Relaxed structures: P42/mnm SnO2(100) on Pm-3m SrTiO3(100)

5 cells of SnO2(100) on 5 of SrTiO3(100), with [011] along [011]; the film is strained by +4.1% and −3.9% in the plane and +0.3% along its normal. The learned potential PET-MAD placed the film on the substrate, for up to three pairs of terminations. DFT then relaxed up to 6 Å on each side of the interface, with the rest of the substrate held and the rest of the film rigid, and the same atoms of each slab alone.

The interface (155 O, 40 Sn, 25 Sr and 25 Ti atoms), relaxed in r2SCAN+rVV10:
245
Lattice="3.902 3.902 0 -11.7059 7.804 0 0 0 51.84" pbc="T T F"
O -1.954 1.948 6.793
O 1.948 1.948 6.793
O -5.856 5.85 6.793
O -1.954 5.85 6.793
O -5.856 9.752 6.793
Sr -3.898 3.904 7.002
Sr 0.004 3.904 7.002
Sr -11.702 7.806 7.002
Sr -7.8 7.806 7.002
Sr -3.898 7.806 7.002
O -0.001 1.949 8.739
Ti -1.95 1.952 8.694
Ti 1.952 1.952 8.694
O -1.952 3.9 8.738
O 1.95 3.9 8.738
O -7.805 5.851 8.739
Ti -5.852 5.854 8.694
O -3.903 5.851 8.739
Ti -1.95 5.854 8.694
O -0.001 5.851 8.739
O -9.756 7.802 8.738
O -5.854 7.802 8.738
O -1.952 7.802 8.738
O -7.805 9.753 8.739
Ti -5.852 9.756 8.694
Sr 0.002 0.001 10.747
O -1.952 1.949 10.705
O 1.95 1.949 10.705
Sr -3.9 3.903 10.747
Sr 0.002 3.903 10.747
O -5.854 5.851 10.705
O -1.952 5.851 10.705
Sr -7.802 7.805 10.747
Sr -3.9 7.805 10.747
O -5.854 9.753 10.705
Ti -1.951 1.951 12.64
O 0 1.951 12.64
Ti 1.951 1.951 12.64
O -5.853 3.902 12.64
O -1.951 3.902 12.64
O 1.951 3.902 12.64
O -7.804 5.853 12.64
Ti -5.853 5.853 12.64
O -3.902 5.853 12.64
Ti -1.951 5.853 12.64
O 0 5.853 12.64
O -9.755 7.804 12.64
O -5.853 7.804 12.64
O -7.804 9.755 12.64
Ti -5.853 9.755 12.64
Sr 0 0 14.591
O -1.951 1.951 14.591
O 1.951 1.951 14.591
Sr -3.902 3.902 14.591
Sr 0 3.902 14.591
O -5.853 5.853 14.591
O -1.951 5.853 14.591
Sr -7.804 7.804 14.591
Sr -3.902 7.804 14.591
O -5.853 9.755 14.591
Ti -1.951 1.951 16.542
O 0 1.951 16.542
Ti 1.951 1.951 16.542
O -5.853 3.902 16.542
O -1.951 3.902 16.542
O 1.951 3.902 16.542
O -7.804 5.853 16.542
Ti -5.853 5.853 16.542
O -3.902 5.853 16.542
Ti -1.951 5.853 16.542
O 0 5.853 16.542
O -9.755 7.804 16.542
O -5.853 7.804 16.542
O -7.804 9.755 16.542
Ti -5.853 9.755 16.542
Sr 0 0 18.493
O -1.951 1.951 18.493
O 1.951 1.951 18.493
Sr -3.902 3.902 18.493
Sr 0 3.902 18.493
O -5.853 5.853 18.493
O -1.951 5.853 18.493
Sr -7.804 7.804 18.493
Sr -3.902 7.804 18.493
O -5.853 9.755 18.493
Ti 1.932 1.932 20.433
Ti -1.924 1.959 20.437
O -0.015 1.968 20.354
O -5.843 3.9 20.446
O -1.957 3.934 20.431
O 1.947 3.932 20.443
O -7.81 5.847 20.353
Ti -5.841 5.854 20.402
O 0.012 5.876 20.415
O -9.778 7.793 20.444
O -5.864 7.789 20.43
O -3.917 5.87 20.541
Ti -1.897 5.855 20.506
O -7.801 9.736 20.497
Ti -5.833 9.733 20.458
O 1.812 1.997 22.3
Sr 3.82 3.856 22.328
O -1.914 2.086 22.404
Sr -3.802 3.892 22.363
Sr 0.045 3.93 22.378
O -6.071 5.802 22.375
Sr -7.871 7.778 22.358
Sr -3.838 7.824 22.354
O -5.668 9.698 22.421
O -1.796 5.837 22.484
O -3.859 5.918 23.978
O -9.987 7.779 24.047
Ti -5.58 5.944 24.145
O -5.961 7.741 24.114
O -7.994 9.729 24.059
O -0.045 2.189 24.2
O 0.123 5.956 24.244
Ti -9.887 9.557 24.231
O 2.01 3.918 24.261
Ti -6.136 9.662 24.339
Ti -1.871 1.736 24.377
O -5.996 4.115 24.44
Ti -1.72 6.122 24.581
O -8.595 6.015 25.421
O -2.204 4.595 25.452
O 1.696 1.718 26.24
O -6.956 8.826 26.228
O -1.557 2.12 26.343
O -0.843 6.859 26.394
O -3.864 7.472 26.575
Sn -2.901 3.55 27.086
Sn -5.128 8.948 27.155
Sn 0.198 2.667 27.264
Sn -6.054 4.157 27.338
Sn -8.307 9.76 27.357
O -1.089 4.075 28.045
O -4.25 4.91 28.021
O -7.278 5.73 28.049
O 1.995 3.37 28.072
O -6.547 10.434 28.118
O 0.079 1.326 28.737
O -3.07 2.163 28.707
O -5.4 7.677 28.803
O -8.525 8.38 28.774
O -2.254 6.798 28.878
Sn 2.193 4.73 29.602
Sn -0.896 5.444 29.623
Sn -4.052 6.241 29.603
Sn -7.134 7.037 29.62
Sn -10.274 7.786 29.677
O 0.466 4.125 30.496
O -2.67 4.874 30.482
O -5.786 5.681 30.498
O -8.879 6.487 30.529
O -8.157 11.169 30.508
O -1.481 2.194 31.096
O -0.706 6.84 31.132
O -3.836 7.639 31.115
O -6.956 8.449 31.105
O -10.078 9.213 31.11
Sn 0.261 2.726 31.999
Sn -2.86 3.506 31.999
Sn -5.982 4.287 31.999
Sn -5.201 8.969 31.999
Sn -8.323 9.749 31.999
O 2.006 3.251 32.914
O -1.116 4.031 32.914
O -4.238 4.812 32.914
O -7.359 5.592 32.914
O -6.579 10.275 32.914
O 0.052 1.3 33.467
O -3.07 2.081 33.467
O -2.289 6.763 33.467
O -5.411 7.544 33.467
O -8.533 8.324 33.467
Sn 2.21 4.677 34.383
Sn -0.911 5.457 34.383
Sn -4.033 6.238 34.383
Sn -7.155 7.018 34.383
Sn -10.276 7.798 34.383
O 0.465 4.151 35.297
O -2.656 4.931 35.297
O -5.778 5.712 35.297
O -8.899 6.492 35.297
O -8.119 11.174 35.297
O -1.483 2.199 35.851
O -0.702 6.881 35.851
O -3.824 7.662 35.851
O -6.946 8.442 35.851
O -10.067 9.223 35.851
Sn 0.261 2.726 36.765
Sn -2.86 3.506 36.765
Sn -5.982 4.287 36.765
Sn -5.201 8.969 36.765
Sn -8.323 9.749 36.765
O 2.006 3.251 37.68
O -1.116 4.031 37.68
O -4.238 4.812 37.68
O -7.359 5.592 37.68
O -6.579 10.275 37.68
O 0.052 1.3 38.233
O -3.07 2.081 38.233
O -2.289 6.763 38.233
O -5.411 7.544 38.233
O -8.533 8.324 38.233
Sn 2.21 4.677 39.149
Sn -0.911 5.457 39.149
Sn -4.033 6.238 39.149
Sn -7.155 7.018 39.149
Sn -10.276 7.798 39.149
O 0.461 4.143 40.045
O -2.661 4.924 40.045
O -5.782 5.704 40.045
O -8.904 6.485 40.045
O -8.124 11.167 40.045
O -1.493 2.188 40.636
O -0.712 6.87 40.636
O -3.834 7.65 40.636
O -6.955 8.431 40.636
O -10.077 9.211 40.636
Sn 0.263 2.732 41.525
Sn -2.859 3.513 41.525
Sn -5.98 4.293 41.525
Sn -5.2 8.976 41.525
Sn -8.322 9.756 41.525
O 2.027 3.308 42.391
O -1.094 4.089 42.391
O -4.216 4.869 42.391
O -7.337 5.65 42.391
O -6.557 10.332 42.391
O 0.073 1.442 43.093
O -3.049 2.222 43.093
O -2.268 6.905 43.093
O -5.39 7.685 43.093
O -8.511 8.465 43.093
Sn 2.209 4.621 43.929
Sn -0.912 5.401 43.929
Sn -4.034 6.181 43.929
Sn -7.155 6.962 43.929
Sn -10.277 7.742 43.929
O 3.639 3.638 44.952
O 0.517 4.418 44.952
O -2.604 5.198 44.952
O -5.726 5.979 44.952
O -8.848 6.759 44.952

The strained slab of P42/mnm SnO2(100) alone (80 O and 40 Sn atoms), relaxed in r2SCAN+rVV10:
120
Lattice="3.902 3.902 0 -11.7059 7.804 0 0 0 32" pbc="T T F"
O -1.318 2.538 6.633
O -4.44 3.319 6.633
O -3.66 8.001 6.633
O -6.781 8.782 6.633
O -9.903 9.562 6.633
Sn 0.374 2.752 7.65
Sn -2.748 3.533 7.65
Sn -5.869 4.313 7.65
Sn -5.089 8.995 7.651
Sn -8.211 9.775 7.651
O 2.128 3.486 8.487
O -0.994 4.265 8.487
O -4.116 5.045 8.487
O -7.237 5.826 8.487
O -6.457 10.509 8.487
O 0.18 1.45 9.186
O -2.942 2.231 9.187
O -2.161 6.913 9.187
O -5.283 7.693 9.187
O -8.405 8.473 9.187
Sn 2.316 4.774 10.052
Sn -0.805 5.554 10.052
Sn -3.926 6.334 10.052
Sn -7.048 7.114 10.052
Sn -10.17 7.895 10.052
O 0.562 4.23 10.943
O -2.559 5.01 10.943
O -5.681 5.79 10.943
O -8.803 6.571 10.943
O -8.023 11.254 10.943
O -1.384 2.281 11.531
O -4.506 3.062 11.531
O -3.725 7.744 11.531
O -6.847 8.524 11.531
O -9.969 9.305 11.531
Sn 0.365 2.817 12.425
Sn -2.756 3.597 12.425
Sn -5.878 4.378 12.425
Sn -5.098 9.06 12.425
Sn -8.219 9.841 12.425
O 2.109 3.342 13.34
O -1.012 4.123 13.34
O -4.134 4.903 13.34
O -7.255 5.684 13.34
O -6.475 10.366 13.34
O 0.156 1.392 13.893
O -2.966 2.172 13.893
O -2.186 6.855 13.893
O -5.307 7.635 13.893
O -8.429 8.415 13.893
Sn 2.314 4.768 14.809
Sn -0.808 5.549 14.809
Sn -3.929 6.329 14.809
Sn -7.051 7.109 14.809
Sn -10.172 7.89 14.809
O 0.569 4.242 15.723
O -2.553 5.022 15.723
O -5.674 5.803 15.723
O -8.796 6.583 15.723
O -8.015 11.266 15.723
O -1.379 2.29 16.277
O -4.501 3.071 16.277
O -3.72 7.753 16.277
O -6.842 8.534 16.277
O -9.963 9.314 16.277
Sn 0.365 2.817 17.191
Sn -2.756 3.597 17.191
Sn -5.878 4.378 17.191
Sn -5.098 9.06 17.191
Sn -8.219 9.841 17.191
O 2.109 3.342 18.107
O -1.012 4.123 18.107
O -4.134 4.903 18.107
O -7.255 5.684 18.107
O -6.475 10.366 18.107
O 0.156 1.392 18.66
O -2.966 2.172 18.66
O -2.186 6.855 18.66
O -5.307 7.635 18.66
O -8.429 8.415 18.66
Sn 2.314 4.768 19.575
Sn -0.808 5.549 19.575
Sn -3.929 6.329 19.575
Sn -7.051 7.109 19.575
Sn -10.172 7.89 19.575
O 0.565 4.235 20.471
O -2.557 5.015 20.471
O -5.679 5.796 20.471
O -8.8 6.576 20.471
O -8.02 11.258 20.471
O -1.389 2.279 21.062
O -4.511 3.059 21.062
O -3.73 7.742 21.062
O -6.852 8.522 21.062
O -9.973 9.302 21.062
Sn 0.367 2.824 21.951
Sn -2.755 3.604 21.951
Sn -5.877 4.384 21.951
Sn -5.096 9.067 21.951
Sn -8.218 9.847 21.951
O 2.131 3.4 22.817
O -0.99 4.18 22.817
O -4.112 4.96 22.817
O -7.234 5.741 22.817
O -6.453 10.423 22.817
O 0.177 1.533 23.519
O -2.945 2.313 23.519
O -2.164 6.996 23.519
O -5.286 7.776 23.519
O -8.408 8.557 23.519
Sn 2.313 4.712 24.355
Sn -0.808 5.492 24.355
Sn -3.93 6.273 24.355
Sn -7.051 7.053 24.355
Sn -10.173 7.833 24.355
O 0.621 4.509 25.378
O -2.501 5.29 25.378
O -5.622 6.07 25.378
O -8.744 6.85 25.378
O -7.963 11.533 25.378

The interface (155 O, 40 Sn, 25 Sr and 25 Ti atoms), relaxed in r2SCAN+rVV10:
245
Lattice="3.902 3.902 0 -11.7059 7.804 0 0 0 51.84" pbc="T T F"
O 0.046 1.98 6.58
O -5.815 3.937 6.574
O -1.913 3.937 6.574
O 1.989 3.937 6.574
O -7.758 5.881 6.58
O -3.856 5.881 6.58
O 0.046 5.881 6.58
O -9.717 7.839 6.574
O -5.815 7.839 6.574
O -7.758 9.783 6.58
Ti -2.012 1.905 6.667
Ti 1.89 1.905 6.667
Ti -5.914 5.806 6.667
Ti -2.012 5.806 6.667
Ti -5.914 9.708 6.667
Sr -3.937 3.886 8.408
Sr -0.035 3.886 8.408
Sr 3.867 3.886 8.408
Sr -7.839 7.787 8.408
Sr -3.937 7.788 8.408
O -1.932 1.957 8.508
O -5.834 5.859 8.508
O -1.932 5.859 8.508
O -9.736 9.761 8.508
O -5.834 9.761 8.508
Ti -1.994 1.948 10.476
Ti 1.908 1.948 10.476
O 0.022 1.952 10.458
O -5.825 3.902 10.459
O -1.923 3.902 10.459
O 1.979 3.903 10.459
Ti -5.896 5.85 10.476
Ti -1.994 5.85 10.476
O -7.782 5.854 10.458
O -3.88 5.854 10.458
O 0.022 5.854 10.458
O -9.727 7.804 10.459
O -5.825 7.805 10.459
O -7.782 9.756 10.458
Ti -5.896 9.752 10.476
Sr 0 0 12.398
O -1.951 1.951 12.398
O 1.951 1.951 12.398
Sr -3.902 3.902 12.398
Sr 0 3.902 12.398
O -5.853 5.853 12.398
O -1.951 5.853 12.398
Sr -7.804 7.804 12.398
Sr -3.902 7.804 12.398
O -5.853 9.755 12.398
Ti -1.951 1.951 14.349
O 0 1.951 14.349
Ti 1.951 1.951 14.349
O -5.853 3.902 14.349
O -1.951 3.902 14.349
O 1.951 3.902 14.349
O -7.804 5.853 14.349
Ti -5.853 5.853 14.349
O -3.902 5.853 14.349
Ti -1.951 5.853 14.349
O 0 5.853 14.349
O -9.755 7.804 14.349
O -5.853 7.804 14.349
O -7.804 9.755 14.349
Ti -5.853 9.755 14.349
Sr 0 0 16.299
O -1.951 1.951 16.299
O 1.951 1.951 16.299
Sr -3.902 3.902 16.299
Sr 0 3.902 16.299
O -5.853 5.853 16.299
O -1.951 5.853 16.299
Sr -7.804 7.804 16.299
Sr -3.902 7.804 16.299
O -5.853 9.755 16.299
Ti -1.951 1.951 18.25
O 0 1.951 18.25
Ti 1.951 1.951 18.25
O -5.853 3.902 18.25
O -1.951 3.902 18.25
O 1.951 3.902 18.25
O -7.804 5.853 18.25
Ti -5.853 5.853 18.25
O -3.902 5.853 18.25
Ti -1.951 5.853 18.25
O 0 5.853 18.25
O -9.755 7.804 18.25
O -5.853 7.804 18.25
O -7.804 9.755 18.25
Ti -5.853 9.755 18.25
O -1.944 1.955 20.146
Sr -3.929 3.917 20.188
Sr -0.009 3.905 20.164
O -5.882 5.871 20.197
O -1.97 5.861 20.166
Sr -11.682 7.797 20.18
Sr -7.787 7.794 20.215
Sr -3.915 7.811 20.225
O -9.752 9.741 20.164
O -5.826 9.753 20.2
O 1.951 3.909 22.037
O 0.005 1.96 22.117
O -1.968 3.882 22.087
O -0.013 5.844 22.088
O -7.802 9.781 22.118
Ti -1.958 1.944 22.153
Ti 1.97 1.975 22.175
Ti -1.965 5.833 22.209
O -3.914 5.855 22.153
O -9.736 7.842 22.158
O -1.967 7.791 22.185
Ti -5.865 5.846 22.308
O -7.817 5.856 22.266
O -5.868 7.827 22.267
Ti -5.853 9.771 22.291
Sr -0.031 0.106 23.946
Sr -3.859 3.797 23.94
Sr 0.019 3.872 23.905
O -1.972 1.87 24.014
Sr -7.865 7.908 24.036
O 1.961 2.106 24.073
O -1.921 5.717 24.067
O -5.787 5.809 24.149
Sr -3.862 7.7 24.076
O -5.999 9.941 24.157
O -0.026 2.157 26.273
O -3.199 3.009 26.357
O -2.391 7.567 26.449
O -8.514 8.881 26.433
O -5.392 8.191 26.467
Sn 1.716 2.225 27.308
Sn -1.467 3.086 27.424
Sn -6.832 9.268 27.427
Sn -4.599 3.882 27.527
Sn -3.762 8.541 27.564
O -8.234 10.813 28.134
O 0.315 3.763 28.233
O -2.808 4.536 28.34
O -5.895 5.35 28.34
O -9.002 6.135 28.256
O -1.632 1.714 28.892
O -10.199 8.766 28.893
O -0.85 6.401 28.969
O -3.945 7.203 29.041
O -7.05 7.998 28.991
Sn -0.254 0.382 29.79
Sn 0.528 5.041 29.83
Sn -8.838 7.437 29.837
Sn -2.592 5.83 29.894
Sn -5.717 6.64 29.902
O 1.907 3.728 30.7
O -1.217 4.52 30.747
O -7.494 6.08 30.727
O -6.701 10.757 30.689
O -4.359 5.303 30.759
O -0.052 1.802 31.287
O -3.172 2.579 31.3
O -2.397 7.259 31.337
O -5.525 8.043 31.348
O -8.643 8.828 31.315
Sn 1.692 2.333 32.227
Sn -1.429 3.113 32.227
Sn -4.551 3.894 32.227
Sn -3.77 8.576 32.227
Sn -6.892 9.357 32.227
O 0.315 3.639 33.142
O -2.807 4.419 33.142
O -5.928 5.199 33.142
O -5.148 9.882 33.142
O -8.269 10.662 33.142
O -1.639 1.688 33.695
O -0.859 6.37 33.695
O -3.98 7.151 33.695
O -7.102 7.931 33.695
O -10.223 8.712 33.695
Sn -0.261 0.382 34.611
Sn 0.519 5.064 34.611
Sn -2.602 5.845 34.611
Sn -5.724 6.625 34.611
Sn -8.845 7.406 34.611
O 1.896 3.758 35.525
O -1.225 4.538 35.525
O -4.347 5.319 35.525
O -7.469 6.099 35.525
O -6.688 10.782 35.525
O -0.052 1.806 36.079
O -3.174 2.587 36.079
O -2.393 7.269 36.079
O -5.515 8.049 36.079
O -8.636 8.83 36.079
Sn 1.692 2.333 36.993
Sn -1.429 3.113 36.993
Sn -4.551 3.894 36.993
Sn -3.77 8.576 36.993
Sn -6.892 9.357 36.993
O 0.315 3.639 37.908
O -2.807 4.419 37.908
O -5.928 5.199 37.908
O -5.148 9.882 37.908
O -8.269 10.662 37.908
O -1.639 1.688 38.461
O -0.859 6.37 38.461
O -3.98 7.151 38.461
O -7.102 7.931 38.461
O -10.223 8.712 38.461
Sn -0.261 0.382 39.377
Sn 0.519 5.064 39.377
Sn -2.602 5.845 39.377
Sn -5.724 6.625 39.377
Sn -8.845 7.406 39.377
O 1.892 3.751 40.272
O -1.23 4.531 40.272
O -4.352 5.311 40.272
O -7.473 6.092 40.272
O -6.693 10.774 40.272
O -0.062 1.795 40.864
O -3.183 2.575 40.864
O -2.403 7.257 40.864
O -5.525 8.038 40.864
O -8.646 8.818 40.864
Sn 1.694 2.34 41.753
Sn -1.428 3.12 41.753
Sn -4.549 3.9 41.753
Sn -3.769 8.583 41.753
Sn -6.891 9.363 41.753
O 0.337 3.696 42.618
O -2.785 4.476 42.618
O -5.907 5.257 42.618
O -9.028 6.037 42.618
O -8.248 10.72 42.618
O -1.618 1.829 43.32
O -0.837 6.512 43.32
O -3.959 7.292 43.32
O -7.08 8.072 43.32
O -10.202 8.853 43.32
Sn -0.262 0.326 44.157
Sn 0.519 5.008 44.157
Sn -2.603 5.788 44.157
Sn -5.724 6.569 44.157
Sn -8.846 7.349 44.157
O 1.948 4.025 45.18
O -1.174 4.806 45.18
O -4.295 5.586 45.18
O -7.417 6.366 45.18
O -10.538 7.147 45.18
